Relaxed structures: CrRh8

In CrRh8, a fraction x of the Rh atoms was replaced by Co. Every composition used one cell of 9 atoms with 8 of these sites, and the atoms and the lattice relaxed.

CrRh8 (I4/mmm), relaxed in PBEsol (VASP):
{"group": "I4/mmm", "cell": {"a": 7.978, "c": 3.748}, "sites": [["Cr", "2a", 0, 0, 0], ["Rh", "8h", 0.1615, 0.1615, 0.5], ["Rh", "8i", 0, 0.3295, 0]]}

CrCo3Rh5 (Imm2), spin-polarized, relaxed in PBEsol (VASP) (doubtful):
{"group": "Imm2", "cell": {"a": 3.617, "b": 7.844, "c": 7.762}, "sites": [["Co", "2a", 0, 0, 0.6689], ["Co", "4d", 0, 0.339, 0.6624], ["Cr", "2a", 0, 0, 0.0018], ["Rh", "2a", 0, 0, 0.3241], ["Rh", "4d", 0, 0.3296, 0.0049], ["Rh", "4d", 0, 0.3375, 0.3352]]}

CrCo4Rh4 (Cm), spin-polarized, relaxed in PBEsol (VASP) (doubtful):
{"group": "Cm", "cell": {"a": 10.952, "b": 3.581, "c": 7.714, "beta": 134.76}, "sites": [["Co", "2a", 0.1664, 0.5, 0.3284], ["Co", "2a", 0.3308, 0, 0.335], ["Co", "2a", 0.3385, 0, 0.0027], ["Co", "2a", 0.4958, 0.5, 0.6607], ["Cr", "2a", 0.0009, 0, 0.0029], ["Rh", "2a", 0.1666, 0.5, 0.0063], ["Rh", "2a", 0.167, 0.5, 0.6726], ["Rh", "2a", 0.3371, 0, 0.6675], ["Rh", "2a", 0.497, 0.5, 0.324]]}

CrCo7Rh (Imm2), spin-polarized, relaxed in PBEsol (VASP) (doubtful):
{"group": "Imm2", "cell": {"a": 3.498, "b": 7.422, "c": 7.433}, "sites": [["Co", "2a", 0, 0, 0.3288], ["Co", "4d", 0, 0.3283, 0.3382], ["Co", "4d", 0, 0.3291, 0.9956], ["Co", "4d", 0, 0.3374, 0.6666], ["Cr", "2a", 0, 0, 0.0025], ["Rh", "2a", 0, 0, 0.6678]]}
